Relaxed point defects in Ho2TeSiO4 (Pbcm)

Each is one defect in a periodic cell, named by the atoms that it adds and removes. Nearby atoms may have rearranged, and its site needn't be the most stable one. Unless it was free, the lattice is the bulk crystal's, which may come from another functional.

Si in place of one O atom (Ho32O63Si17Te16, charge -4), loosely relaxed in r2SCAN:
128
Lattice="0 6.9335 -10.9916 0 6.9335 10.9916 12.1403 6.9335 0" pbc="T T T"
Ho 0.439 6.937 -8.54
Te 2.463 9.617 -8.32
Ho 5.371 10.583 -8.274
Te 9.594 13.161 -8.224
O 0.328 5.266 -6.792
O 5.707 8.773 -6.795
O 6.363 12.204 -6.79
O 11.803 15.699 -6.772
O 4.362 10.893 -5.803
O 10.468 10.888 -5.834
O 7.739 14.33 -5.798
O 1.717 7.437 -5.731
Ho 2.344 5.245 -5.547
Si 0.704 8.682 -5.504
Ho 3.682 8.694 -5.497
Si 6.73 8.677 -5.504
Si 5.355 12.14 -5.485
Ho 8.404 12.126 -5.533
Si 11.444 12.152 -5.514
Ho 9.811 15.603 -5.495
O 4.439 6.477 -5.16
O 1.672 9.96 -5.19
O 10.471 13.407 -5.154
O 7.695 9.931 -5.132
O 0.318 5.163 -4.207
O 5.705 8.609 -4.209
O 6.379 12.066 -4.196
O 11.825 15.536 -4.194
Ho 0.622 3.349 -2.768
Te 3.581 4.243 -2.779
Ho 5.409 6.739 -2.788
Te 8.532 7.646 -2.796
Ho 6.724 10.198 -2.765
Te 9.607 11.163 -2.821
Ho 11.469 13.706 -2.764
Te 2.513 7.675 -2.74
Te 3.564 11.189 -2.658
Ho 5.426 13.7 -2.685
Te 8.56 14.605 -2.726
Ho 0.618 10.256 -2.639
O 11.587 8.959 -1.355
O 6.397 5.129 -1.33
O 0.282 5.206 -1.314
O 5.726 8.562 -1.294
O 6.49 12.009 -1.34
O 11.804 15.508 -1.291
O 5.791 15.618 -1.323
O 0.1 11.743 -1.179
O 10.363 6.512 -0.502
O 1.569 3.127 -0.44
O 1.766 9.67 -0.393
O 4.713 13.477 -0.401
O 4.411 6.414 -0.343
O 7.712 9.923 -0.35
O 10.473 13.471 -0.341
O 7.748 16.919 -0.314
Si 1.487 13.877 -0.161
Si 0.545 1.897 -0.068
Ho 8.531 5.274 -0.069
Ho 8.474 12.235 -0.073
Ho 2.352 5.121 0.049
Si 5.408 5.171 -0.015
Si 0.678 8.549 0.012
Ho 3.748 8.501 0.022
Si 6.755 8.659 -0.007
Ho 9.729 8.714 -0.037
Si 5.506 12.139 -0.017
Si 11.416 12.186 -0.004
Ho 3.726 15.505 -0.02
Si 6.775 15.655 0.001
Ho 9.795 15.799 -0.035
O 4.427 3.926 0.337
O 7.733 7.415 0.333
O 10.364 10.983 0.267
O 7.768 14.414 0.338
Si 11.586 19.301 0.349
O 1.615 7.278 0.391
O 4.629 10.828 0.393
Ho 2.455 11.593 0.41
O 10.396 17.954 0.518
O 0.274 5.241 1.314
O 6.395 5.278 1.296
O 5.758 8.68 1.309
O 11.675 8.94 1.265
O 6.519 12.239 1.287
O 11.8 15.62 1.297
O 5.764 15.694 1.303
O 0.602 11.466 1.449
Ho 6.735 7.097 2.746
Ho 5.479 10.596 2.716
Te 9.64 13.136 2.738
Te 3.642 13.196 2.74
Ho 6.747 14.072 2.739
Te 3.565 6.166 2.762
Ho 0.633 7.095 2.78
Te 2.632 9.55 2.757
Te 8.551 9.68 2.761
Ho 11.478 10.581 2.808
Te 8.513 16.584 2.809
Ho 11.38 17.477 2.757
O 5.777 8.736 4.195
O 6.434 12.203 4.186
O 11.807 15.66 4.193
O 0.331 5.297 4.252
O 1.665 7.439 5.123
O 4.422 10.893 5.118
O 7.682 14.344 5.134
O 10.485 10.893 5.173
Si 0.691 8.694 5.493
Ho 3.74 8.698 5.475
Si 6.78 8.665 5.5
Si 5.391 12.147 5.464
Ho 8.439 12.151 5.493
Si 11.435 12.17 5.55
Ho 2.335 5.251 5.604
Ho 9.792 15.599 5.573
O 4.397 6.475 5.829
O 7.751 9.925 5.83
O 1.654 9.976 5.756
O 10.415 13.407 5.75
O 0.309 5.169 6.847
O 5.763 8.609 6.793
O 6.402 12.055 6.768
O 11.824 15.562 6.787
Te 2.581 7.806 8.114
Ho 6.746 10.23 8.222
Te 9.632 11.108 8.231
Ho 11.668 13.677 8.642

Si in place of one O atom (Ho32O63Si17Te16, charge +1, atomic moments summing to 0.6 μB), loosely relaxed in r2SCAN:
128
Lattice="0 6.9335 -10.9916 0 6.9335 10.9916 12.1403 6.9335 0" pbc="T T T"
Te 2.454 9.681 -8.321
Ho 0.585 7.139 -8.152
Ho 5.427 10.619 -8.205
Te 9.667 13.179 -8.248
O 0.325 5.278 -6.798
O 5.726 8.767 -6.788
O 6.371 12.228 -6.766
O 11.788 15.711 -6.794
O 1.629 7.433 -5.888
O 10.477 10.885 -5.855
O 7.724 14.354 -5.852
O 4.376 10.899 -5.816
Ho 2.353 5.233 -5.465
Si 0.674 8.696 -5.501
Ho 3.704 8.686 -5.5
Si 6.741 8.675 -5.486
Ho 8.407 12.141 -5.492
Si 11.435 12.15 -5.506
Si 5.352 12.157 -5.462
Ho 9.766 15.63 -5.48
O 4.387 6.468 -5.192
O 1.664 9.942 -5.169
O 10.469 13.411 -5.163
O 7.705 9.93 -5.112
O 0.319 5.154 -4.213
O 5.709 8.588 -4.198
O 6.382 12.075 -4.178
O 11.803 15.537 -4.206
Ho 0.559 3.37 -2.757
Te 3.587 4.173 -2.753
Ho 5.411 6.732 -2.762
Te 2.5 7.648 -2.792
Ho 0.669 10.187 -2.75
Te 9.618 11.14 -2.785
Ho 11.444 13.688 -2.772
Te 8.542 14.62 -2.75
Te 8.516 7.631 -2.743
Ho 6.721 10.197 -2.748
Te 3.563 11.196 -2.652
Ho 5.493 13.678 -2.672
O 11.566 8.841 -1.358
O 6.413 5.1 -1.295
O 0.286 5.199 -1.312
O 5.726 8.556 -1.279
O 0.216 11.845 -1.336
O 6.498 12.005 -1.303
O 11.787 15.467 -1.308
O 5.803 15.629 -1.283
Si 1.743 13.907 -0.559
O 1.518 3.115 -0.402
O 4.41 6.404 -0.357
O 10.52 6.448 -0.384
O 1.694 9.732 -0.382
O 4.683 13.482 -0.386
O 7.735 9.893 -0.324
O 10.436 13.393 -0.316
O 7.815 16.886 -0.291
Si 0.538 1.854 -0.117
Ho 2.339 5.133 0.043
Si 5.407 5.173 0.006
Ho 8.449 5.204 -0.012
Si 0.666 8.537 -0.018
Ho 3.744 8.473 0.033
Si 6.754 8.643 0.009
Ho 9.729 8.658 0.03
Ho 8.472 12.126 0.02
Si 5.5 12.153 0.002
Si 11.434 12.151 0.004
Si 6.828 15.641 0.013
Ho 9.788 15.609 0.016
Si 11.464 19.035 0.004
Ho 3.888 15.616 0.089
O 4.423 3.936 0.377
O 1.646 7.301 0.356
O 7.733 7.39 0.363
O 4.588 10.853 0.409
O 10.462 10.891 0.364
Ho 2.484 11.587 0.367
O 7.776 14.367 0.352
O 10.468 17.816 0.423
O 0.298 5.274 1.315
O 6.412 5.271 1.311
O 5.743 8.684 1.318
O 11.797 8.724 1.284
O 0.336 12.217 1.312
O 6.491 12.234 1.322
O 11.817 15.635 1.291
O 5.819 15.719 1.326
Te 2.5 9.656 2.738
Ho 5.469 10.613 2.719
Ho 11.452 10.618 2.75
Te 3.577 13.232 2.685
Te 3.579 6.236 2.761
Ho 0.631 7.107 2.759
Ho 6.745 7.125 2.758
Te 8.542 9.706 2.77
Te 9.667 13.188 2.786
Ho 6.776 14.084 2.759
Te 8.559 16.626 2.806
Ho 11.44 17.525 2.76
O 0.33 5.3 4.221
O 5.736 8.753 4.19
O 6.4 12.229 4.177
O 11.827 15.678 4.201
O 4.392 10.9 5.101
O 7.712 14.354 5.148
O 1.697 7.439 5.208
O 10.477 10.899 5.157
Ho 3.743 8.68 5.413
Ho 2.345 5.211 5.522
Si 0.692 8.687 5.51
Si 6.751 8.672 5.498
Si 5.37 12.151 5.463
Ho 8.421 12.156 5.511
Si 11.446 12.154 5.521
Ho 9.777 15.616 5.533
O 1.68 9.941 5.826
O 7.712 9.936 5.844
O 4.366 6.476 5.87
O 10.469 13.405 5.882
O 0.33 5.15 6.816
O 5.718 8.595 6.785
O 6.376 12.071 6.77
O 11.809 15.54 6.801
Ho 6.729 10.229 8.204
Te 9.634 11.087 8.236
Te 2.472 7.773 8.269
Ho 11.393 13.664 8.289

Si in place of one O atom (Ho32O63Si17Te16, charge +3, atomic moments summing to 0.6 μB), loosely relaxed in r2SCAN:
128
Lattice="0 6.9335 -10.9916 0 6.9335 10.9916 12.1403 6.9335 0" pbc="T T T"
Ho 5.496 10.796 -8.271
Te 9.656 13.158 -8.253
Ho 0.548 7.094 -8.236
Si 4.466 8.012 -8.241
Te 2.632 9.645 -8.206
O 0.308 5.274 -6.777
O 5.576 8.601 -6.822
O 6.399 12.291 -6.796
O 11.825 15.702 -6.814
O 4.456 10.875 -5.874
O 10.432 10.878 -5.864
O 1.68 7.441 -5.85
O 7.76 14.366 -5.842
Si 6.71 8.615 -5.53
Si 0.679 8.675 -5.501
Si 11.42 12.121 -5.495
Si 5.384 12.156 -5.495
Ho 8.42 12.164 -5.483
Ho 9.778 15.609 -5.469
Ho 2.326 5.266 -5.308
Ho 3.658 8.785 -5.2
O 7.644 9.908 -5.234
O 4.383 6.455 -5.145
O 1.643 9.945 -5.149
O 10.459 13.385 -5.136
O 0.287 5.104 -4.18
O 5.734 8.555 -4.204
O 6.408 12.069 -4.202
O 11.806 15.514 -4.203
Ho 0.627 3.247 -2.751
Te 8.536 7.613 -2.801
Ho 0.629 10.191 -2.753
Ho 6.732 10.191 -2.761
Te 3.604 11.035 -2.786
Te 9.652 11.049 -2.776
Ho 5.45 13.666 -2.766
Te 3.61 4.082 -2.684
Ho 5.431 6.702 -2.728
Te 2.442 7.535 -2.713
Ho 11.441 13.649 -2.742
Te 8.544 14.526 -2.729
O 0.321 5.104 -1.313
O 6.419 5.129 -1.3
O 5.744 8.583 -1.318
O 11.834 8.598 -1.282
O 0.324 12.058 -1.321
O 6.379 12.085 -1.304
O 5.771 15.526 -1.277
O 11.806 15.534 -1.3
O 7.796 16.864 -0.453
O 4.406 6.45 -0.367
O 10.481 6.467 -0.382
O 1.674 9.934 -0.371
O 7.73 9.945 -0.397
O 10.493 13.384 -0.371
O 1.683 3.013 -0.304
O 4.381 13.421 -0.285
Ho 3.714 15.719 -0.267
Ho 2.345 5.29 -0.072
Ho 2.342 12.205 -0.133
Ho 8.435 12.165 -0.116
Si 0.707 1.748 0.021
Si 5.404 5.221 -0.004
Ho 8.456 5.241 -0.044
Si 0.686 8.693 0
Ho 3.724 8.719 -0.03
Si 6.774 8.679 -0.029
Ho 9.785 8.697 -0.046
Si 11.458 12.12 -0.002
Si 5.373 12.159 0.009
Ho 9.795 15.634 -0.047
Si 11.449 19.074 -0.016
Si 6.769 15.688 0.068
O 7.778 7.448 0.315
O 4.397 10.897 0.317
O 10.455 10.886 0.342
O 10.471 17.825 0.341
O 4.504 3.924 0.413
O 1.645 7.429 0.365
O 1.701 14.377 0.382
O 7.697 14.368 0.395
O 0.352 5.232 1.291
O 6.426 5.372 1.287
O 5.762 8.748 1.276
O 11.843 8.781 1.327
O 0.327 12.223 1.278
O 6.401 12.205 1.304
O 11.812 15.714 1.3
Te 3.536 6.205 2.738
Ho 0.665 7.126 2.74
Ho 6.777 7.181 2.745
Te 2.556 9.638 2.747
Te 8.559 9.716 2.745
Ho 5.506 10.538 2.743
Te 9.796 13.177 2.729
Ho 7.066 13.896 2.721
Te 8.45 16.662 2.691
Ho 11.461 17.538 2.734
Ho 11.406 10.597 2.752
Te 3.327 12.685 2.822
O 0.357 5.242 4.191
O 5.755 8.748 4.208
O 6.38 12.2 4.192
O 11.807 15.716 4.183
O 1.645 7.437 5.131
O 10.472 10.884 5.124
O 7.706 14.33 5.064
O 4.399 10.869 5.213
Si 0.676 8.695 5.488
Ho 3.719 8.719 5.531
Si 6.769 8.671 5.511
Si 5.372 12.134 5.506
Si 11.46 12.13 5.482
Ho 9.769 15.618 5.488
Ho 2.345 5.302 5.57
Ho 8.438 12.13 5.559
O 10.484 13.392 5.824
O 4.401 6.466 5.857
O 1.662 9.935 5.874
O 7.742 9.926 5.874
O 0.325 5.132 6.794
O 5.753 8.581 6.809
O 6.401 12.064 6.801
O 11.793 15.531 6.785
Te 2.46 7.553 8.228
Te 9.684 11.079 8.225
Ho 11.455 13.665 8.226
Ho 6.779 10.186 8.255

Si in place of one O atom (Ho32O63Si17Te16, charge -1, atomic moments summing to 0.6 μB), relaxed in r2SCAN:
128
Lattice="0 6.9335 -10.9916 0 6.9335 10.9916 12.1403 6.9335 0" pbc="T T T"
Ho 0.688 7.148 -8.234
Te 2.39 9.801 -8.215
Te 9.662 13.156 -8.225
Ho 5.329 10.682 -8.083
O 0.326 5.272 -6.806
O 11.801 15.667 -6.782
O 6.437 12.257 -6.724
O 5.727 8.763 -6.593
O 1.672 7.409 -5.852
O 7.735 14.385 -5.907
O 4.415 10.913 -5.842
O 10.456 10.886 -5.84
Ho 2.353 5.179 -5.521
Si 0.694 8.66 -5.494
Si 11.455 12.125 -5.509
Si 5.399 12.152 -5.451
Ho 9.791 15.597 -5.538
Ho 3.732 8.663 -5.435
Si 6.775 8.67 -5.363
Ho 8.44 12.174 -5.434
O 10.5 13.388 -5.155
O 4.419 6.441 -5.119
O 1.659 9.909 -5.097
O 7.768 9.923 -5.076
O 0.331 5.104 -4.21
O 6.412 12.039 -4.159
O 11.816 15.512 -4.197
O 5.774 8.57 -4.058
Te 8.601 14.554 -2.881
Te 3.563 4.157 -2.764
Ho 0.674 10.192 -2.756
Te 3.601 11.043 -2.768
Ho 5.409 13.639 -2.76
Ho 11.483 13.67 -2.767
Ho 0.625 3.268 -2.747
Ho 5.423 6.724 -2.68
Te 2.481 7.602 -2.734
Te 8.563 7.622 -2.726
Ho 6.771 10.201 -2.674
Te 9.683 11.1 -2.72
O 5.807 15.466 -1.493
O 6.404 5.114 -1.256
O 0.335 5.164 -1.321
O 11.775 8.546 -1.314
O 5.753 8.6 -1.274
O 6.447 12.041 -1.287
O 0.32 12.081 -1.307
O 11.821 15.514 -1.309
O 4.389 13.328 -0.507
O 1.548 3.036 -0.441
O 4.438 6.518 -0.357
O 7.755 9.889 -0.354
O 1.648 9.954 -0.373
O 10.483 13.384 -0.354
O 7.72 16.773 -0.439
O 10.437 6.439 -0.337
Ho 2.379 12.208 -0.063
Ho 9.756 15.581 -0.083
Si 0.665 1.729 -0.025
Si 5.365 5.228 0.026
Ho 2.353 5.277 -0.028
Ho 9.778 8.624 0.017
Si 0.685 8.693 -0.004
Ho 3.716 8.733 -0.025
Si 6.766 8.652 0.026
Si 11.472 12.145 -0.01
Si 5.407 12.158 -0.003
Si 6.728 15.464 -0.045
Si 11.45 19.084 -0.001
Ho 8.401 5.107 0.081
Ho 8.453 12.117 0.055
O 7.888 14.285 0.112
O 4.3 4.04 0.275
O 1.713 14.398 0.267
O 7.717 7.382 0.38
O 1.685 7.461 0.36
O 4.435 10.898 0.363
O 10.531 10.872 0.369
O 10.5 17.814 0.38
O 0.358 5.319 1.279
O 6.359 5.275 1.339
O 11.809 8.706 1.286
O 5.747 8.763 1.315
O 6.431 12.209 1.303
O 0.337 12.267 1.285
O 11.808 15.688 1.291
Si 5.181 15.31 1.559
Ho 0.671 7.167 2.748
Te 8.569 9.729 2.719
Te 2.477 9.75 2.735
Ho 5.425 10.618 2.724
Ho 11.526 10.599 2.732
Te 3.585 13.147 2.737
Te 8.502 16.622 2.706
Ho 11.45 17.542 2.711
Te 3.589 6.306 2.769
Ho 6.753 7.148 2.764
Te 9.744 13.177 2.781
Ho 6.915 13.976 3
O 0.32 5.287 4.207
O 5.754 8.787 4.169
O 11.793 15.718 4.18
O 6.43 12.144 4.281
O 1.624 7.42 5.074
O 4.391 10.871 5.167
O 10.469 10.877 5.171
O 7.747 14.346 5.226
Ho 3.716 8.648 5.431
Ho 2.346 5.17 5.454
Si 0.677 8.682 5.473
Si 6.765 8.701 5.475
Si 11.451 12.127 5.503
Ho 9.784 15.625 5.495
Si 5.381 12.101 5.555
Ho 8.448 12.122 5.596
O 1.665 9.919 5.83
O 7.752 9.944 5.832
O 4.422 6.465 5.878
O 10.485 13.382 5.887
O 0.331 5.1 6.793
O 5.739 8.604 6.752
O 11.79 15.539 6.766
O 6.397 12.036 6.855
Te 2.417 7.555 8.103
Ho 11.458 13.657 8.225
Ho 6.775 10.16 8.271
Te 9.679 11.079 8.288
Ho 3.619 8.886 10.515

Si in place of one O atom (Ho32O63Si17Te16, charge -3, atomic moments summing to 0.7 μB), loosely relaxed in r2SCAN:
128
Lattice="0 6.9335 -10.9916 0 6.9335 10.9916 12.1403 6.9335 0" pbc="T T T"
Ho 0.491 7.004 -8.473
Te 2.459 9.621 -8.312
Ho 5.374 10.583 -8.273
Te 9.644 13.171 -8.24
O 0.34 5.277 -6.781
O 5.714 8.768 -6.789
O 6.371 12.205 -6.795
O 11.809 15.685 -6.783
O 4.369 10.893 -5.811
O 10.486 10.881 -5.838
O 7.745 14.322 -5.829
O 1.719 7.436 -5.749
Ho 2.349 5.248 -5.521
Si 0.703 8.676 -5.507
Ho 3.69 8.697 -5.48
Si 6.737 8.669 -5.497
Si 5.361 12.141 -5.488
Ho 8.414 12.113 -5.532
Si 11.451 12.152 -5.506
Ho 9.806 15.597 -5.497
O 4.436 6.477 -5.154
O 1.662 9.956 -5.173
O 10.466 13.399 -5.154
O 7.705 9.92 -5.124
O 0.319 5.165 -4.196
O 5.715 8.601 -4.199
O 6.385 12.062 -4.2
O 11.822 15.522 -4.202
Ho 0.621 3.352 -2.767
Te 3.587 4.227 -2.779
Ho 5.414 6.731 -2.78
Te 8.548 7.631 -2.768
Ho 6.726 10.196 -2.758
Te 9.604 11.161 -2.824
Ho 11.463 13.699 -2.757
Te 2.513 7.656 -2.737
Ho 0.637 10.226 -2.695
Te 3.571 11.176 -2.667
Ho 5.419 13.691 -2.698
Te 8.555 14.601 -2.731
O 6.401 5.123 -1.33
O 0.28 5.203 -1.31
O 5.727 8.553 -1.29
O 11.584 8.969 -1.348
O 6.468 12.02 -1.338
O 11.814 15.512 -1.299
O 5.779 15.595 -1.318
O 0.129 11.715 -1.233
O 10.414 6.495 -0.467
O 1.582 3.128 -0.434
O 4.411 6.405 -0.351
O 1.77 9.688 -0.371
O 7.704 9.928 -0.351
O 4.639 13.448 -0.391
O 10.472 13.481 -0.349
O 7.745 16.917 -0.323
Si 0.533 1.926 -0.056
Ho 8.525 5.278 -0.08
Ho 8.461 12.245 -0.08
Si 1.418 13.886 -0.145
Ho 2.351 5.133 0.039
Si 5.41 5.163 -0.017
Ho 3.748 8.489 0.039
Si 0.681 8.557 0.007
Si 6.756 8.658 -0.005
Ho 9.727 8.743 -0.03
Si 5.485 12.137 -0.014
Si 11.408 12.193 -0.003
Ho 3.717 15.507 -0.017
Si 6.773 15.652 -0.001
Ho 9.797 15.795 -0.049
Si 11.601 19.252 0.232
O 4.43 3.917 0.34
O 7.745 7.421 0.346
O 10.35 10.992 0.264
O 7.77 14.417 0.341
O 1.616 7.286 0.392
O 4.611 10.818 0.394
Ho 2.466 11.6 0.407
O 10.418 17.969 0.485
O 0.267 5.248 1.313
O 6.402 5.278 1.292
O 5.758 8.676 1.311
O 11.671 8.968 1.278
O 6.497 12.247 1.287
O 11.804 15.643 1.293
O 5.76 15.69 1.302
O 0.509 11.619 1.465
Ho 6.746 7.102 2.737
Ho 5.475 10.596 2.722
Te 3.621 13.181 2.749
Te 9.638 13.154 2.735
Ho 6.745 14.074 2.737
Te 3.568 6.163 2.752
Ho 0.634 7.093 2.773
Te 2.589 9.587 2.755
Te 8.545 9.684 2.765
Ho 11.467 10.603 2.818
Te 8.521 16.605 2.806
Ho 11.403 17.458 2.789
O 0.333 5.307 4.249
O 5.771 8.729 4.19
O 6.424 12.212 4.18
O 11.811 15.644 4.209
O 1.684 7.439 5.136
O 4.422 10.893 5.115
O 7.695 14.34 5.142
O 10.498 10.886 5.164
Si 0.696 8.681 5.508
Ho 3.741 8.7 5.487
Si 6.78 8.652 5.492
Si 5.39 12.148 5.466
Ho 8.437 12.139 5.476
Si 11.438 12.17 5.547
Ho 2.34 5.253 5.595
Ho 9.792 15.588 5.58
O 4.399 6.471 5.835
O 7.749 9.912 5.831
O 1.646 9.972 5.78
O 10.41 13.399 5.755
O 0.315 5.172 6.841
O 5.766 8.591 6.788
O 6.406 12.052 6.766
O 11.827 15.537 6.803
Te 2.565 7.789 8.135
Ho 6.742 10.219 8.217
Te 9.64 11.106 8.224
Ho 11.67 13.694 8.595

Si in place of one Te atom (Ho32O64Si17Te15, charge -2), relaxed in r2SCAN:
128
Lattice="0 6.9335 -10.9916 0 6.9335 10.9916 12.1403 6.9335 0" pbc="T T T"
Ho 0.758 7.237 -8.246
Si 2.45 9.744 -8.246
Ho 5.201 10.567 -8.247
Te 9.667 13.172 -8.243
O 0.339 5.269 -6.789
O 5.751 8.736 -6.816
O 6.396 12.238 -6.788
O 11.775 15.657 -6.773
O 1.635 7.388 -5.857
O 4.443 10.863 -5.839
O 10.477 10.879 -5.848
O 7.744 14.35 -5.839
Ho 3.663 8.638 -5.718
Ho 2.357 5.18 -5.496
Si 0.673 8.65 -5.496
Si 6.748 8.669 -5.503
Si 5.388 12.141 -5.49
Ho 8.423 12.124 -5.523
Si 11.457 12.132 -5.498
Ho 9.781 15.599 -5.507
O 4.409 6.446 -5.172
O 7.725 9.925 -5.155
O 1.629 9.903 -5.111
O 10.477 13.382 -5.143
O 0.331 5.112 -4.196
O 5.742 8.584 -4.208
O 6.406 12.068 -4.19
O 11.796 15.504 -4.193
Te 3.586 4.201 -2.756
Ho 5.377 6.748 -2.783
Te 8.556 7.645 -2.762
Te 2.482 7.665 -2.779
Ho 0.682 10.202 -2.781
Ho 6.714 10.202 -2.765
Te 9.646 11.114 -2.757
Ho 0.684 3.268 -2.72
Te 3.584 11.135 -2.748
Ho 5.377 13.683 -2.717
Ho 11.495 13.665 -2.746
Te 8.556 14.576 -2.741
O 0.332 5.121 -1.294
O 6.407 5.135 -1.312
O 5.737 8.574 -1.301
O 11.796 8.571 -1.309
O 0.331 12.047 -1.304
O 6.399 12.054 -1.294
O 5.741 15.519 -1.293
O 11.811 15.518 -1.3
O 1.629 2.968 -0.392
O 4.393 6.441 -0.352
O 10.476 6.449 -0.355
O 1.671 9.911 -0.358
O 7.723 9.923 -0.36
O 10.47 13.395 -0.356
O 4.407 13.378 -0.333
O 7.726 16.859 -0.346
Si 0.673 1.715 -0.006
Si 5.39 5.206 -0.012
Ho 8.423 5.191 0.024
Ho 3.701 8.623 -0.003
Si 0.695 8.657 -0.008
Si 6.759 8.662 -0.007
Ho 9.781 8.667 0.003
Ho 2.358 12.113 -0.006
Si 5.384 12.125 0.006
Ho 8.432 12.127 0.003
Si 11.449 12.142 -0.009
Si 6.748 15.603 0.002
Ho 9.781 15.604 0.007
Si 11.457 19.067 -0.002
Ho 2.366 5.052 0.187
Ho 3.661 15.57 0.218
O 4.443 3.929 0.336
O 7.747 7.417 0.339
O 10.479 10.881 0.321
O 10.477 17.815 0.35
O 1.665 7.407 0.366
O 4.418 10.866 0.367
O 1.636 14.321 0.354
O 7.735 14.352 0.357
O 0.312 5.31 1.298
O 6.396 5.305 1.288
O 5.743 8.733 1.292
O 11.775 8.723 1.271
O 0.34 12.204 1.288
O 6.412 12.209 1.298
O 5.751 15.669 1.315
O 11.813 15.689 1.291
Te 3.601 6.292 2.746
Ho 6.745 7.116 2.747
Ho 0.65 7.163 2.746
Te 2.484 9.733 2.746
Te 8.568 9.713 2.747
Ho 5.427 10.591 2.745
Ho 11.679 10.557 2.745
Te 9.666 13.145 2.748
Te 3.626 13.209 2.744
Ho 6.771 14.086 2.745
Te 8.566 16.663 2.745
Ho 11.484 17.563 2.744
O 0.313 5.308 4.194
O 5.742 8.733 4.2
O 6.412 12.209 4.191
O 11.813 15.691 4.198
O 1.662 7.407 5.122
O 4.419 10.867 5.122
O 7.733 14.351 5.132
O 10.48 10.879 5.173
Ho 2.365 5.055 5.309
Ho 3.702 8.626 5.496
Si 0.694 8.658 5.497
Si 6.757 8.662 5.499
Si 5.385 12.126 5.483
Ho 8.432 12.126 5.488
Si 11.45 12.14 5.501
Ho 9.781 15.602 5.481
O 4.394 6.444 5.843
O 1.671 9.912 5.847
O 10.473 13.394 5.85
O 7.722 9.923 5.852
O 0.333 5.121 6.786
O 5.736 8.575 6.793
O 6.399 12.055 6.784
O 11.811 15.52 6.79
Ho 11.495 13.666 8.234
Te 2.482 7.665 8.268
Ho 6.713 10.201 8.255
Te 9.646 11.113 8.25

Si in place of one Te atom (Ho32O64Si17Te15, charge -1, atomic moments summing to 0.5 μB), relaxed in r2SCAN:
128
Lattice="0 6.9335 -10.9916 0 6.9335 10.9916 12.1403 6.9335 0" pbc="T T T"
Ho 0.675 7.199 -8.246
Si 2.574 9.55 -8.246
Ho 5.296 10.523 -8.245
Te 9.65 13.172 -8.244
O 0.333 5.278 -6.797
O 5.768 8.739 -6.798
O 6.382 12.221 -6.791
O 11.78 15.674 -6.78
O 10.48 10.877 -5.852
O 1.632 7.4 -5.836
O 4.413 10.87 -5.796
O 7.732 14.342 -5.847
Ho 3.686 8.675 -5.629
Ho 2.353 5.215 -5.5
Si 0.682 8.673 -5.5
Si 6.766 8.664 -5.489
Si 5.379 12.138 -5.487
Ho 8.42 12.126 -5.512
Si 11.454 12.133 -5.502
Ho 9.777 15.597 -5.499
O 4.412 6.462 -5.157
O 1.642 9.926 -5.112
O 7.738 9.924 -5.143
O 10.474 13.384 -5.146
O 0.328 5.116 -4.2
O 5.754 8.584 -4.195
O 6.4 12.066 -4.188
O 11.8 15.518 -4.197
Te 3.59 4.168 -2.794
Ho 5.396 6.742 -2.779
Te 2.475 7.634 -2.758
Te 8.557 7.646 -2.752
Ho 0.666 10.194 -2.76
Ho 6.729 10.201 -2.753
Te 9.654 11.1 -2.754
Ho 11.481 13.666 -2.755
Ho 0.667 3.26 -2.742
Te 3.59 11.1 -2.709
Ho 5.395 13.676 -2.721
Te 8.558 14.58 -2.747
O 0.326 5.121 -1.307
O 6.4 5.132 -1.313
O 5.737 8.581 -1.301
O 11.801 8.585 -1.305
O 0.328 12.052 -1.3
O 6.401 12.054 -1.287
O 5.754 15.518 -1.305
O 11.813 15.517 -1.297
O 1.644 2.992 -0.388
O 4.392 6.454 -0.353
O 10.473 6.452 -0.353
O 1.664 9.922 -0.352
O 7.721 9.92 -0.352
O 10.479 13.389 -0.351
O 7.74 16.858 -0.356
O 4.41 13.393 -0.347
Si 0.682 1.738 -0.002
Ho 2.361 5.168 -0.003
Si 5.378 5.202 -0.015
Ho 8.421 5.194 0.011
Si 0.693 8.663 -0.001
Ho 3.706 8.677 -0.038
Si 6.752 8.659 0.001
Ho 9.777 8.666 -0.003
Ho 2.352 12.148 -0.002
Si 5.384 12.143 0.012
Ho 8.434 12.128 0.005
Si 11.452 12.13 -0.006
Si 6.767 15.599 -0.01
Ho 9.788 15.602 0.004
Si 11.453 19.069 0.001
Ho 3.684 15.607 0.132
O 4.411 3.935 0.293
O 7.734 7.41 0.348
O 10.474 10.876 0.331
O 1.633 14.333 0.333
O 1.671 7.413 0.362
O 4.413 10.892 0.396
O 7.751 14.349 0.351
O 10.479 17.813 0.353
O 0.339 5.27 1.286
O 6.381 5.286 1.289
O 5.726 8.728 1.295
O 11.78 8.74 1.278
O 0.333 12.212 1.297
O 6.406 12.228 1.307
O 5.769 15.673 1.298
O 11.815 15.681 1.298
Te 3.511 6.091 2.745
Ho 0.658 7.132 2.746
Ho 6.717 7.105 2.746
Te 2.499 9.694 2.743
Te 8.559 9.698 2.747
Ho 5.416 10.602 2.745
Ho 11.594 10.557 2.746
Te 9.681 13.142 2.748
Te 3.588 13.294 2.745
Ho 6.778 14.082 2.746
Te 8.57 16.642 2.747
Ho 11.485 17.547 2.745
O 0.338 5.269 4.206
O 5.726 8.728 4.196
O 6.407 12.229 4.182
O 11.815 15.683 4.191
O 1.668 7.414 5.125
O 4.414 10.894 5.094
O 7.749 14.347 5.141
O 10.475 10.874 5.162
Ho 2.36 5.169 5.493
Si 0.693 8.664 5.489
Ho 3.706 8.679 5.528
Si 6.752 8.658 5.491
Si 5.385 12.144 5.478
Ho 8.434 12.126 5.486
Si 11.452 12.128 5.498
Ho 9.788 15.6 5.486
O 4.393 6.456 5.842
O 1.663 9.923 5.84
O 7.72 9.918 5.845
O 10.481 13.388 5.844
O 0.326 5.12 6.799
O 5.737 8.581 6.793
O 6.401 12.055 6.777
O 11.813 15.518 6.786
Te 2.474 7.635 8.244
Ho 6.729 10.2 8.243
Te 9.654 11.1 8.247
Ho 11.481 13.666 8.243
